Relaxed structures from a DFT study of the intrinsic stacking fault on (111) in a random zinc-blende Ga0.75Al0.25Sb alloy

They can include metastable forms and reference structures, such as a clean host or a free molecule. Learned potentials proposed many of the starting structures, and made any amorphous part.

The alloy (18 Al, 54 Ga and 72 Sb atoms), relaxed in r2SCAN:
144
Lattice="13.0355 -7.5261 0 0 15.0521 0 -2.1726 1.2543 21.3209" pbc="T T T"
Ga 2.179 -1.257 0.45
Ga 6.513 -1.261 0.45
Ga 0.004 2.506 0.448
Al 8.687 2.506 0.445
Ga 10.87 6.279 0.441
Al 10.865 -1.259 0.454
Ga 4.33 2.504 0.454
Ga 2.174 6.274 0.46
Al 6.512 6.281 0.456
Ga 0.015 10.043 0.452
Ga 4.342 10.041 0.456
Ga 8.694 10.031 0.453
Sb 8.691 -5.012 3.127
Sb 6.521 -1.257 3.122
Sb 10.862 -1.251 3.137
Sb -0.002 2.52 3.119
Sb 4.328 2.501 3.125
Sb 8.686 2.493 3.125
Sb 2.176 6.274 3.13
Sb 6.512 6.284 3.135
Sb 10.848 6.277 3.112
Sb 0.016 10.031 3.122
Sb 4.348 10.035 3.126
Sb 2.182 13.787 3.121
Ga 10.864 -3.757 4.013
Ga 4.35 -0.009 4.009
Ga 8.688 -0.007 4.025
Ga 2.165 3.769 4.012
Al 6.51 3.76 4.017
Al 10.863 3.759 4.009
Ga 0.005 7.526 4.017
Ga 4.34 7.533 4.024
Ga 8.682 7.535 4.017
Ga 2.182 11.284 4.016
Ga 6.515 11.289 4.01
Al -0.002 15.05 4.006
Sb 10.876 -3.758 6.667
Sb 4.359 -0.008 6.667
Sb 8.69 0.013 6.679
Sb 2.173 3.77 6.669
Sb 6.51 3.76 6.686
Sb 10.863 3.764 6.68
Sb 0.003 7.536 6.673
Sb 4.34 7.528 6.68
Sb 8.679 7.521 6.672
Sb 2.174 11.286 6.673
Sb 6.511 11.284 6.666
Sb 0.001 15.035 6.677
Al 8.693 -2.507 7.558
Al 2.179 1.248 7.558
Ga 6.519 1.255 7.568
Ga 10.866 1.258 7.562
Ga 0.008 5.031 7.553
Ga 4.34 5.02 7.561
Ga 8.685 5.011 7.559
Ga 2.173 8.782 7.565
Ga 6.51 8.781 7.554
Al 10.86 8.777 7.56
Ga 0.004 12.529 7.564
Ga 4.345 12.538 7.556
Sb 10.852 -6.265 10.227
Sb 4.35 -2.511 10.215
Sb 8.695 -2.507 10.229
Sb 2.182 1.245 10.227
Sb 6.519 1.249 10.225
Sb 10.869 1.251 10.219
Sb 0.003 5.028 10.213
Sb 4.333 5.013 10.217
Sb 8.691 5.006 10.213
Sb 2.177 8.78 10.223
Sb 6.517 8.793 10.213
Sb 0.014 12.535 10.219
Ga 8.681 -5.009 11.116
Ga 6.518 -1.26 11.103
Ga 10.868 -1.253 11.106
Al 0.001 2.512 11.111
Ga 4.346 2.507 11.105
Ga 8.696 2.501 11.096
Ga 2.17 6.275 11.105
Al 6.514 6.274 11.102
Al 10.865 6.267 11.107
Ga 0.005 10.03 11.108
Ga 4.345 10.04 11.104
Ga 2.18 13.788 11.105
Sb 8.689 -5.015 13.774
Sb 6.512 -1.264 13.758
Sb 10.875 -1.262 13.762
Sb -0.005 2.508 13.779
Sb 4.335 2.518 13.762
Sb 8.7 2.515 13.754
Sb 2.175 6.274 13.765
Sb 6.517 6.29 13.771
Sb 10.859 6.275 13.777
Sb -0.001 10.033 13.767
Sb 4.34 10.04 13.763
Sb 2.156 13.792 13.761
Al 4.335 -0.002 14.649
Al 8.693 -0.005 14.646
Ga 0.004 7.522 14.644
Ga 4.343 7.537 14.649
Ga 2.167 11.291 14.648
Ga 10.863 -3.764 14.658
Ga 2.162 3.767 14.653
Al 6.521 3.771 14.652
Ga 10.868 3.769 14.652
Ga 8.691 7.534 14.662
Ga 6.514 11.284 14.652
Ga -0.006 15.051 14.66
Sb 6.514 -3.76 17.311
Sb 10.859 -3.766 17.315
Sb 0.002 0.003 17.316
Sb 4.341 0.001 17.321
Sb 8.681 -0.011 17.317
Sb 2.168 3.758 17.31
Sb 6.532 3.755 17.32
Sb 10.868 3.769 17.309
Sb 0.001 7.514 17.301
Sb 4.356 7.535 17.306
Sb 8.694 7.53 17.317
Sb 2.172 11.304 17.306
Ga 10.865 -6.272 18.205
Ga 4.344 -2.505 18.208
Ga 8.686 -2.519 18.205
Ga 6.514 1.246 18.206
Ga 2.169 1.253 18.207
Al 10.862 1.25 18.205
Ga -0.004 5.009 18.199
Al 4.349 5.017 18.204
Ga 8.701 5.022 18.203
Al 2.171 8.786 18.199
Ga 6.526 8.788 18.198
Ga 0.001 12.552 18.198
Sb 10.873 -6.272 20.878
Sb 8.692 -2.522 20.876
Sb 6.51 1.243 20.872
Sb 2.171 1.254 20.879
Sb 10.872 1.261 20.886
Sb -0.004 5.022 20.875
Sb 4.328 5.017 20.883
Sb 8.703 5.021 20.874
Sb 2.162 8.791 20.881
Sb 6.524 8.783 20.87
Sb 0.006 12.549 20.873
Sb 4.346 12.538 20.881

The alloy (18 Al, 54 Ga and 72 Sb atoms), relaxed in r2SCAN:
144
Lattice="13.0355 -7.5261 0 0 15.0521 0 0 -2.5087 21.321" pbc="T T T"
Ga 2.177 -1.256 0.448
Ga 6.506 -1.261 0.448
Al 10.86 -1.261 0.446
Al 0.001 2.505 0.447
Ga 0.008 10.044 0.448
Ga 8.686 -5.024 0.45
Ga 4.342 2.515 0.455
Al 8.685 2.516 0.45
Ga 2.187 6.274 0.457
Ga 6.516 6.28 0.462
Ga 10.868 6.27 0.45
Ga 4.35 10.035 0.456
Sb 8.695 -5.021 3.122
Sb 6.502 -1.263 3.121
Sb 10.857 -1.272 3.126
Sb 2.171 -1.242 3.12
Sb 0.001 2.513 3.132
Sb 4.347 2.512 3.126
Sb 8.685 2.518 3.131
Sb 13.021 2.515 3.117
Sb 2.187 6.265 3.126
Sb 6.521 6.271 3.13
Sb 10.865 6.277 3.125
Sb 4.355 10.026 3.125
Ga 6.524 -3.771 4.01
Ga 10.862 -3.772 4.024
Ga 0.002 0.007 4.011
Ga 4.34 0.007 4.009
Al 8.682 -0.004 4.018
Al 13.034 -0.006 4.009
Ga 2.177 3.761 4.02
Ga 6.514 3.768 4.022
Ga 10.853 3.772 4.016
Ga 4.354 7.52 4.016
Ga 8.69 7.525 4.011
Al 2.171 11.289 4.009
Sb 6.533 -3.77 6.667
Sb 10.863 -3.751 6.679
Sb 0.013 0.005 6.666
Sb 4.346 0.008 6.666
Sb 8.682 -0.003 6.686
Sb 2.174 3.772 6.675
Sb 6.512 3.764 6.679
Sb 10.85 3.758 6.671
Sb 0 7.527 6.68
Sb 4.347 7.523 6.673
Sb 8.685 7.522 6.667
Sb 2.174 11.273 6.679
Al 10.866 -6.27 7.559
Al 4.352 -2.513 7.558
Ga 8.692 -2.507 7.568
Ga 10.857 1.249 7.558
Ga 2.18 1.268 7.553
Ga 6.512 1.258 7.561
Ga 0.002 5.022 7.563
Ga 4.345 5.02 7.564
Ga 8.682 5.019 7.553
Al 13.032 5.016 7.559
Ga 2.176 8.766 7.565
Ga 6.517 8.776 7.556
Sb 10.866 -6.266 10.23
Sb 4.353 -2.514 10.227
Sb 8.69 -2.511 10.225
Sb 10.861 1.247 10.213
Sb 2.173 1.268 10.212
Sb 6.503 1.254 10.217
Sb 0.005 5.018 10.219
Sb 4.348 5.021 10.222
Sb 8.687 5.033 10.213
Sb 13.022 5.028 10.226
Sb 2.184 8.775 10.22
Sb 6.52 8.782 10.215
Ga 8.689 -5.021 11.104
Ga 6.518 -1.254 11.105
Ga 10.868 -1.259 11.096
Al 2.173 -1.249 11.111
Ga 0.004 2.512 11.106
Ga 4.34 2.514 11.105
Al 8.685 2.513 11.101
Ga 2.176 6.269 11.108
Ga 6.516 6.279 11.103
Ga 10.852 6.282 11.116
Al 0.001 10.033 11.107
Ga 4.351 10.028 11.105
Sb 8.687 -5.032 13.759
Sb 2.17 -1.26 13.779
Sb 10.875 -1.252 13.755
Sb 6.511 -1.249 13.762
Sb 0.015 2.497 13.762
Sb 4.349 2.507 13.764
Sb 8.692 2.522 13.771
Sb 13.033 2.509 13.778
Sb 2.174 6.266 13.768
Sb 6.514 6.273 13.762
Sb 10.864 6.27 13.773
Sb 4.331 10.025 13.762
Al 6.509 -3.768 14.649
Al 10.867 -3.771 14.646
Ga 2.179 3.756 14.645
Ga 6.518 3.77 14.647
Ga 4.341 7.524 14.649
Ga 0.002 -0.005 14.657
Ga 4.337 0 14.653
Al 8.696 0.004 14.653
Ga 10.864 3.768 14.661
Ga 0.007 7.529 14.653
Ga 8.687 7.516 14.651
Ga 2.169 11.284 14.661
Sb 13.032 -7.529 17.314
Sb 6.513 -3.761 17.321
Sb 10.852 -3.771 17.316
Sb 4.342 -0.005 17.309
Sb 8.703 -0.008 17.321
Sb 2.175 3.753 17.302
Sb 6.529 3.772 17.304
Sb 10.864 3.768 17.316
Sb 0.005 7.533 17.31
Sb 4.344 7.54 17.308
Sb 8.684 7.525 17.31
Sb 2.175 11.291 17.316
Ga 10.855 -6.28 18.197
Ga 4.341 -2.509 18.207
Ga 8.685 -2.516 18.21
Ga 2.172 1.247 18.195
Al 6.521 1.257 18.204
Ga 10.872 1.26 18.201
Al -0.001 5.014 18.207
Al 4.348 5.021 18.2
Ga 8.695 5.022 18.204
Ga 2.173 8.788 18.203
Ga 6.517 8.784 18.206
Ga 0.001 12.54 18.2
Sb 10.852 -6.284 20.866
Sb 4.342 -2.502 20.879
Sb 8.676 -2.512 20.876
Sb 2.178 1.262 20.87
Sb 6.506 1.268 20.885
Sb 10.872 1.258 20.872
Sb 0.012 5.022 20.887
Sb 4.35 5.023 20.886
Sb 8.69 5.013 20.879
Sb 2.182 8.781 20.878
Sb 6.516 8.776 20.879
Sb 0.004 12.532 20.873

The alloy (18 Al, 54 Ga and 72 Sb atoms), relaxed in r2SCAN:
144
Lattice="13.0355 -7.5261 0 0 15.0521 0 2.1726 1.2543 21.3208" pbc="T T T"
Al 13.033 2.506 0.445
Al 10.858 6.279 0.444
Ga 2.179 13.804 0.441
Ga 13.041 -5.019 0.451
Ga 6.522 -1.258 0.45
Ga 10.857 -1.263 0.457
Ga 4.345 2.508 0.455
Ga 8.682 2.504 0.454
Al 2.176 6.268 0.457
Ga 6.52 6.279 0.461
Ga 4.357 10.042 0.451
Ga 8.687 10.037 0.45
Sb 13.038 -5.012 3.126
Sb 6.527 -1.265 3.121
Sb 10.867 -1.258 3.127
Sb 4.342 2.52 3.123
Sb 8.677 2.501 3.124
Sb 13.031 2.495 3.126
Sb 2.174 6.274 3.139
Sb 6.523 6.277 3.13
Sb 10.856 6.283 3.128
Sb 4.359 10.031 3.122
Sb 8.693 10.033 3.122
Sb 2.157 13.803 3.113
Ga 10.86 -3.766 4.01
Al 4.343 -0.003 4.007
Ga 8.695 -0.009 4.01
Ga 13.034 -0.006 4.025
Ga 2.173 3.769 4.016
Ga 6.513 3.77 4.009
Al 10.856 3.762 4.019
Ga 4.351 7.527 4.019
Ga 8.688 7.533 4.024
Ga 13.025 7.534 4.014
Al 2.173 11.286 4.01
Ga 6.527 11.283 4.014
Sb 10.857 -3.769 6.666
Sb 4.346 -0.017 6.677
Sb 8.705 -0.008 6.668
Sb 13.036 0.014 6.68
Sb 2.185 3.768 6.669
Sb 6.519 3.771 6.666
Sb 10.856 3.762 6.687
Sb 4.347 7.536 6.674
Sb 8.686 7.527 6.68
Sb 13.023 7.52 6.67
Sb 2.173 11.29 6.681
Sb 6.519 11.285 6.671
Ga 8.688 -2.515 7.554
Al 13.036 -2.507 7.558
Al 6.524 1.249 7.557
Al 2.169 1.251 7.559
Ga 10.863 1.256 7.568
Ga 4.352 5.031 7.552
Ga 8.684 5.02 7.561
Ga 13.03 5.012 7.56
Ga 2.175 8.785 7.564
Ga 6.517 8.782 7.564
Ga 10.855 8.781 7.555
Ga 4.349 12.528 7.565
Sb 8.69 -2.511 10.214
Sb 13.036 -2.506 10.229
Sb 6.523 1.245 10.226
Sb 10.861 1.249 10.225
Sb 2.157 1.26 10.226
Sb 4.344 5.028 10.212
Sb 8.674 5.013 10.217
Sb 13.032 5.006 10.214
Sb 2.175 8.777 10.22
Sb 6.519 8.78 10.223
Sb 10.858 8.792 10.213
Sb 4.355 12.535 10.22
Ga 13.024 -5.009 11.116
Ga 6.523 -1.264 11.105
Ga 10.859 -1.26 11.102
Al 4.343 2.512 11.111
Ga 8.688 2.507 11.104
Ga 13.039 2.501 11.097
Ga 2.175 6.273 11.106
Ga 6.512 6.275 11.105
Al 10.857 6.274 11.102
Ga 4.348 10.03 11.109
Ga 8.688 10.04 11.103
Al 2.172 13.793 11.108
Sb 13.038 -5.015 13.772
Sb 6.506 -1.26 13.762
Sb 10.861 -1.264 13.757
Sb 4.345 2.508 13.779
Sb 8.685 2.518 13.761
Sb 13.051 2.515 13.756
Sb 2.19 6.265 13.762
Sb 6.524 6.273 13.764
Sb 10.868 6.289 13.772
Sb 4.349 10.033 13.768
Sb 8.691 10.04 13.762
Sb 2.173 13.802 13.779
Al 13.04 -0.005 14.644
Ga 4.354 7.522 14.646
Ga 8.692 7.535 14.646
Ga 6.517 11.29 14.647
Ga 10.863 -3.768 14.651
Ga 4.344 -0.001 14.66
Al 8.684 -0.001 14.65
Ga 2.175 3.763 14.656
Ga 6.512 3.767 14.654
Al 10.869 3.769 14.651
Ga 13.039 7.534 14.663
Ga 2.182 11.295 14.654
Sb 10.86 -3.759 17.31
Sb 4.347 0.004 17.315
Sb 8.688 0.004 17.322
Sb 13.022 -0.01 17.315
Sb 2.165 3.764 17.312
Sb 6.515 3.756 17.311
Sb 10.874 3.751 17.32
Sb 4.348 7.513 17.304
Sb 8.701 7.531 17.302
Sb 13.036 7.531 17.317
Sb 2.177 11.295 17.311
Sb 6.517 11.301 17.305
Ga 8.689 -2.504 18.203
Ga 13.029 -2.514 18.209
Ga 10.861 1.247 18.216
Ga 2.175 1.258 18.198
Ga 6.515 1.253 18.21
Ga 4.342 5.004 18.197
Al 8.696 5.017 18.208
Ga 13.038 5.02 18.199
Al 2.167 8.772 18.201
Al 6.523 8.784 18.2
Ga 10.864 8.789 18.196
Ga 4.348 12.553 18.198
Sb 8.694 -2.505 20.876
Sb 13.035 -2.515 20.882
Sb 2.181 1.259 20.87
Sb 6.526 1.257 20.882
Sb 10.862 1.251 20.885
Sb 4.348 5.007 20.872
Sb 8.686 5.023 20.891
Sb 13.023 5.014 20.871
Sb 2.164 8.768 20.88
Sb 6.526 8.787 20.883
Sb 10.851 8.79 20.869
Sb 4.356 12.548 20.872

The alloy (18 Al, 54 Ga and 72 Sb atoms), relaxed in r2SCAN:
144
Lattice="13.0355 -7.5261 0 0 15.0521 0 0 -2.5087 21.3209" pbc="T T T"
Ga 10.858 -6.27 0.43
Ga 4.348 -2.505 0.429
Ga 8.681 -2.518 0.426
Ga 2.175 1.253 0.429
Ga 6.507 1.251 0.432
Al 10.869 1.26 0.433
Al 0.002 5.008 0.434
Ga 4.342 5.013 0.441
Al 8.691 5.023 0.436
Ga 2.186 8.785 0.433
Ga 6.516 8.785 0.436
Ga 0.005 12.551 0.428
Sb 10.858 -6.274 3.105
Sb 4.361 -2.499 3.102
Sb 8.695 -2.518 3.098
Sb 13.034 -2.525 3.115
Sb 2.173 1.255 3.102
Sb 6.508 1.264 3.104
Sb 10.865 1.269 3.113
Sb 4.342 5.015 3.112
Sb 8.685 5.022 3.119
Sb 13.028 5.024 3.102
Sb 2.187 8.774 3.101
Sb 6.519 8.779 3.107
Ga 6.528 -3.767 3.996
Ga 10.86 -3.772 4.004
Ga 0 0.007 3.99
Ga 4.344 0.009 3.997
Al 8.686 0.001 4.001
Ga 2.175 3.757 4.008
Ga 6.512 3.767 4.008
Ga 10.857 3.776 4.01
Al 0.006 7.522 4.005
Ga 4.354 7.522 4
Ga 8.688 7.528 4.005
Al 2.18 11.29 3.995
Sb 6.534 -3.771 6.668
Sb 10.862 -3.75 6.675
Sb 0.013 0.008 6.661
Sb 4.347 0.009 6.669
Sb 8.683 -0.002 6.685
Sb 2.172 3.769 6.677
Sb 6.511 3.762 6.68
Sb 10.849 3.758 6.677
Sb 0.001 7.525 6.688
Sb 4.345 7.521 6.673
Sb 8.681 7.521 6.673
Sb 2.175 11.27 6.678
Al 10.865 -6.269 7.56
Al 4.353 -2.514 7.56
Ga 8.692 -2.507 7.572
Ga 10.857 1.248 7.566
Ga 2.179 1.265 7.56
Ga 6.513 1.257 7.568
Ga 0.001 5.019 7.569
Ga 4.344 5.017 7.568
Ga 8.679 5.018 7.561
Al 13.033 5.017 7.558
Ga 2.177 8.765 7.573
Ga 6.513 8.776 7.562
Sb 10.866 -6.268 10.231
Sb 4.353 -2.517 10.229
Sb 8.691 -2.513 10.229
Sb 10.861 1.244 10.22
Sb 2.172 1.265 10.218
Sb 6.503 1.251 10.222
Sb 0.004 5.014 10.225
Sb 4.347 5.018 10.226
Sb 8.686 5.031 10.219
Sb 13.022 5.026 10.227
Sb 2.185 8.773 10.226
Sb 6.519 8.78 10.221
Ga 8.69 -5.022 11.106
Al 2.172 -1.252 11.114
Ga 6.517 -1.256 11.108
Ga 10.867 -1.261 11.102
Ga 0.003 2.51 11.112
Ga 4.34 2.513 11.108
Al 8.685 2.512 11.108
Ga 2.176 6.268 11.112
Ga 6.515 6.278 11.108
Ga 10.853 6.282 11.118
Al 0 10.034 11.11
Ga 4.351 10.028 11.111
Sb 8.687 -5.026 13.761
Sb 2.169 -1.256 13.782
Sb 6.511 -1.244 13.765
Sb 10.875 -1.247 13.76
Sb 0.014 2.502 13.768
Sb 4.35 2.511 13.768
Sb 8.693 2.527 13.778
Sb 13.033 2.515 13.78
Sb 2.174 6.27 13.771
Sb 6.513 6.277 13.767
Sb 10.863 6.276 13.775
Sb 4.33 10.03 13.767
Ga 2.18 3.759 14.649
Al 6.509 -3.765 14.652
Al 10.866 -3.767 14.652
Ga 0.001 -0.001 14.662
Ga 4.337 0.003 14.654
Al 8.695 0.007 14.658
Ga 6.518 3.773 14.653
Ga 10.865 3.773 14.666
Ga 0.008 7.533 14.655
Ga 4.34 7.527 14.653
Ga 8.687 7.521 14.653
Ga 2.167 11.288 14.665
Sb 13.029 -7.53 17.319
Sb 6.514 -3.764 17.325
Sb 10.851 -3.774 17.324
Sb 4.342 -0.01 17.309
Sb 8.704 -0.013 17.327
Sb 2.175 3.746 17.306
Sb 6.53 3.766 17.31
Sb 10.864 3.767 17.32
Sb 0.006 7.531 17.311
Sb 4.342 7.536 17.313
Sb 8.685 7.526 17.31
Sb 2.172 11.289 17.321
Ga 10.854 -6.282 18.202
Ga 4.341 -2.513 18.205
Ga 8.684 -2.52 18.216
Ga 2.173 1.24 18.195
Al 6.521 1.249 18.204
Ga 10.873 1.259 18.197
Al 0 5.011 18.201
Al 4.348 5.017 18.199
Ga 8.695 5.026 18.199
Ga 2.172 8.787 18.203
Ga 6.515 8.782 18.204
Ga 0.001 12.543 18.204
Sb 10.853 -6.277 20.857
Sb 4.342 -2.51 20.861
Sb 8.683 -2.513 20.868
Sb 2.182 1.247 20.855
Sb 6.511 1.252 20.871
Sb 10.874 1.266 20.853
Sb 0.015 5.019 20.867
Sb 4.351 5.013 20.87
Sb 8.685 5.029 20.858
Sb 2.177 8.784 20.863
Sb 6.511 8.777 20.861
Sb 0 12.55 20.863

The alloy (18 Al, 54 Ga and 72 Sb atoms), relaxed in r2SCAN:
144
Lattice="13.0355 -7.5261 0 0 15.0521 0 2.1726 1.2543 21.3213" pbc="T T T"
Ga 8.68 -2.515 0.429
Al 13.038 -2.514 0.437
Ga 6.514 1.25 0.435
Ga 2.171 1.254 0.429
Al 10.87 1.254 0.433
Ga 4.342 5.014 0.439
Al 8.689 5.025 0.434
Ga 13.044 5.026 0.423
Ga 2.182 8.782 0.438
Ga 6.517 8.785 0.437
Ga 10.857 8.781 0.428
Ga 4.347 12.542 0.421
Sb 8.69 -2.512 3.104
Sb 13.032 -2.512 3.12
Sb 10.869 1.247 3.114
Sb 2.165 1.261 3.102
Sb 6.532 1.263 3.106
Sb 4.342 5.015 3.109
Sb 8.683 5.03 3.115
Sb 13.037 5.029 3.096
Sb 2.172 8.769 3.107
Sb 6.518 8.78 3.109
Sb 10.854 8.782 3.103
Sb 4.361 12.536 3.092
Ga 10.857 -3.766 4.002
Al 4.351 -0.001 3.994
Ga 8.699 -0.007 4
Ga 13.038 -0.006 4.01
Ga 2.172 3.766 4.001
Ga 6.516 3.771 4.002
Al 10.861 3.767 4.008
Ga 4.347 7.523 3.999
Ga 8.686 7.535 4.011
Ga 13.026 7.535 3.994
Al 2.179 11.29 3.996
Ga 6.526 11.285 4.001
Sb 10.852 -3.771 6.671
Sb 4.347 -0.019 6.677
Sb 8.708 -0.009 6.671
Sb 13.039 0.015 6.679
Sb 2.186 3.769 6.669
Sb 6.519 3.773 6.671
Sb 10.859 3.764 6.689
Sb 4.345 7.534 6.672
Sb 8.684 7.527 6.682
Sb 13.019 7.52 6.667
Sb 2.173 11.29 6.682
Sb 6.517 11.285 6.673
Ga 8.687 -2.515 7.563
Al 13.036 -2.507 7.56
Al 2.168 1.25 7.557
Al 6.525 1.249 7.56
Ga 10.866 1.257 7.572
Ga 4.352 5.032 7.56
Ga 8.686 5.021 7.568
Ga 13.033 5.014 7.567
Ga 2.176 8.785 7.57
Ga 6.515 8.781 7.567
Ga 10.853 8.779 7.562
Ga 4.348 12.529 7.571
Sb 8.692 -2.51 10.221
Sb 13.037 -2.505 10.231
Sb 6.525 1.246 10.229
Sb 2.158 1.262 10.225
Sb 10.864 1.25 10.229
Sb 4.345 5.029 10.218
Sb 8.676 5.014 10.222
Sb 13.035 5.008 10.22
Sb 2.177 8.778 10.226
Sb 6.519 8.781 10.225
Sb 10.86 8.793 10.219
Sb 4.357 12.536 10.225
Ga 13.026 -5.009 11.119
Ga 6.523 -1.263 11.11
Ga 10.861 -1.26 11.107
Al 4.343 2.511 11.113
Ga 8.689 2.507 11.108
Ga 13.04 2.502 11.101
Ga 2.175 6.273 11.111
Ga 6.512 6.275 11.109
Al 10.858 6.274 11.108
Ga 4.349 10.03 11.113
Ga 8.687 10.039 11.107
Al 2.174 13.796 11.112
Sb 13.034 -5.017 13.776
Sb 6.5 -1.263 13.766
Sb 10.858 -1.266 13.761
Sb 4.339 2.505 13.781
Sb 8.681 2.515 13.765
Sb 13.045 2.512 13.76
Sb 2.184 6.262 13.768
Sb 6.52 6.271 13.768
Sb 10.863 6.287 13.778
Sb 4.345 10.029 13.772
Sb 8.684 10.037 13.766
Sb 2.168 13.801 13.781
Ga 4.351 7.519 14.649
Ga 10.859 -3.77 14.652
Ga 4.339 -0.003 14.666
Al 8.679 -0.004 14.653
Al 13.037 -0.007 14.652
Ga 2.172 3.76 14.662
Ga 6.507 3.763 14.654
Al 10.866 3.768 14.658
Ga 8.689 7.534 14.653
Ga 13.036 7.533 14.666
Ga 2.178 11.294 14.655
Ga 6.512 11.288 14.653
Sb 10.86 -3.758 17.31
Sb 4.347 0.004 17.322
Sb 8.688 0.003 17.325
Sb 13.026 -0.008 17.324
Sb 2.168 3.764 17.32
Sb 6.516 3.756 17.31
Sb 10.879 3.754 17.327
Sb 4.351 7.513 17.306
Sb 8.705 7.534 17.311
Sb 13.038 7.533 17.321
Sb 2.179 11.297 17.31
Sb 6.518 11.303 17.312
Ga 8.691 -2.504 18.203
Ga 13.028 -2.515 18.204
Ga 10.858 1.246 18.214
Ga 2.174 1.257 18.202
Ga 6.515 1.254 18.208
Ga 4.347 5.006 18.196
Al 8.695 5.015 18.203
Ga 13.046 5.024 18.2
Al 2.176 8.778 18.2
Al 6.522 8.784 18.2
Ga 10.869 8.793 18.197
Ga 4.346 12.552 18.2
Sb 8.686 -2.513 20.86
Sb 13.025 -2.512 20.861
Sb 10.857 1.248 20.866
Sb 2.171 1.261 20.86
Sb 6.515 1.254 20.866
Sb 4.353 5.011 20.857
Sb 8.683 5.014 20.871
Sb 13.045 5.026 20.857
Sb 2.188 8.781 20.866
Sb 6.522 8.778 20.873
Sb 10.857 8.793 20.856
Sb 4.349 12.543 20.86

The alloy (18 Al, 54 Ga and 72 Sb atoms), relaxed in r2SCAN:
144
Lattice="13.0355 -7.5261 0 0 15.0521 0 -2.1726 1.2543 21.3205" pbc="T T T"
Ga 10.855 -6.269 0.428
Ga 4.344 -2.509 0.429
Ga 8.68 -2.514 0.432
Ga 6.51 1.244 0.431
Ga 2.178 1.255 0.431
Al 10.869 1.253 0.435
Al 0.004 5.014 0.435
Ga 4.339 5.016 0.437
Al 8.691 5.024 0.433
Ga 2.184 8.787 0.442
Ga 6.516 8.785 0.436
Ga 0.012 12.547 0.422
Sb 10.853 -6.265 3.102
Sb 8.687 -2.512 3.107
Sb 6.522 1.243 3.102
Sb 10.863 1.242 3.116
Sb 2.188 1.264 3.104
Sb 0.001 5.016 3.118
Sb 4.333 5.026 3.107
Sb 8.694 5.031 3.113
Sb 2.172 8.782 3.113
Sb 6.512 8.784 3.108
Sb 0.015 12.535 3.095
Sb 4.346 12.541 3.102
Ga 10.861 -3.759 3.998
Al 0.006 -0.001 3.992
Ga 4.354 -0.005 3.996
Ga 8.689 -0.008 4.003
Ga 2.173 3.769 4.006
Al 6.514 3.764 4
Al 10.871 3.761 4.006
Ga 0.004 7.523 4.01
Ga 4.342 7.531 4.002
Ga 8.682 7.539 4.005
Ga 2.182 11.287 4.001
Ga 6.515 11.289 3.997
Sb 10.874 -3.756 6.666
Sb 4.361 -0.008 6.668
Sb 8.691 0.014 6.675
Sb 2.175 3.771 6.675
Sb 6.511 3.761 6.685
Sb 10.864 3.764 6.689
Sb 0 7.535 6.679
Sb 4.34 7.525 6.676
Sb 8.673 7.521 6.674
Sb 2.172 11.286 6.673
Sb 6.508 11.283 6.668
Sb 0.001 15.033 6.676
Al 8.689 -2.506 7.559
Al 2.179 1.247 7.561
Ga 6.519 1.256 7.571
Ga 10.863 1.258 7.57
Ga 0.006 5.03 7.56
Ga 4.341 5.022 7.569
Ga 8.684 5.012 7.566
Ga 2.173 8.782 7.567
Ga 6.506 8.781 7.561
Al 10.858 8.778 7.558
Ga 0.004 12.53 7.574
Ga 4.342 12.538 7.562
Sb 10.85 -6.264 10.227
Sb 4.347 -2.509 10.22
Sb 8.692 -2.505 10.231
Sb 2.18 1.245 10.23
Sb 6.518 1.25 10.228
Sb 10.866 1.251 10.226
Sb 0 5.028 10.218
Sb 4.332 5.014 10.223
Sb 8.688 5.008 10.22
Sb 2.176 8.781 10.225
Sb 6.514 8.794 10.218
Sb 0.012 12.537 10.227
Ga 8.681 -5.008 11.118
Ga 6.517 -1.259 11.106
Ga 10.866 -1.254 11.111
Al -0.001 2.511 11.114
Ga 4.345 2.506 11.108
Ga 8.695 2.501 11.102
Ga 2.168 6.275 11.108
Al 6.513 6.275 11.109
Al 10.864 6.27 11.111
Ga 0.005 10.029 11.111
Ga 4.343 10.04 11.108
Ga 2.179 13.79 11.111
Sb 8.693 -5.017 13.775
Sb 6.517 -1.266 13.761
Sb 10.879 -1.264 13.767
Sb -0.002 2.504 13.782
Sb 4.341 2.515 13.765
Sb 8.704 2.512 13.761
Sb 2.179 6.271 13.767
Sb 6.522 6.287 13.778
Sb 10.862 6.274 13.781
Sb 0.004 10.03 13.771
Sb 4.343 10.037 13.766
Sb 2.159 13.789 13.767
Ga 0.009 7.519 14.648
Ga 10.865 -3.766 14.662
Al 4.338 -0.004 14.652
Al 8.695 -0.007 14.651
Ga 2.166 3.763 14.654
Al 6.524 3.768 14.658
Ga 10.872 3.768 14.654
Ga 4.346 7.534 14.653
Ga 8.693 7.534 14.667
Ga 2.17 11.287 14.652
Ga 6.516 11.282 14.652
Ga -0.004 15.049 14.666
Sb 6.511 -3.758 17.31
Sb 10.854 -3.763 17.32
Sb -0.004 0.004 17.322
Sb 4.339 0.003 17.324
Sb 8.677 -0.007 17.323
Sb 2.167 3.756 17.309
Sb 6.528 3.754 17.328
Sb 10.865 3.772 17.31
Sb 0.001 7.513 17.305
Sb 4.354 7.533 17.31
Sb 8.689 7.534 17.322
Sb 2.169 11.303 17.311
Ga 10.861 -6.269 18.206
Ga 4.342 -2.504 18.205
Ga 8.679 -2.515 18.204
Ga 6.51 1.246 18.212
Ga 2.166 1.253 18.205
Al 10.862 1.252 18.2
Ga -0.002 5.006 18.194
Al 4.345 5.015 18.205
Ga 8.698 5.024 18.198
Al 2.173 8.784 18.199
Ga 6.52 8.793 18.197
Ga -0.001 12.551 18.198
Sb 10.864 -6.265 20.864
Sb 8.681 -2.51 20.86
Sb 6.512 1.248 20.864
Sb 2.168 1.25 20.862
Sb 10.88 1.258 20.866
Sb 0.008 5.01 20.854
Sb 4.337 5.012 20.873
Sb 8.701 5.024 20.855
Sb 2.176 8.78 20.871
Sb 6.513 8.793 20.855
Sb 0.006 12.543 20.857
Sb 4.339 12.542 20.863
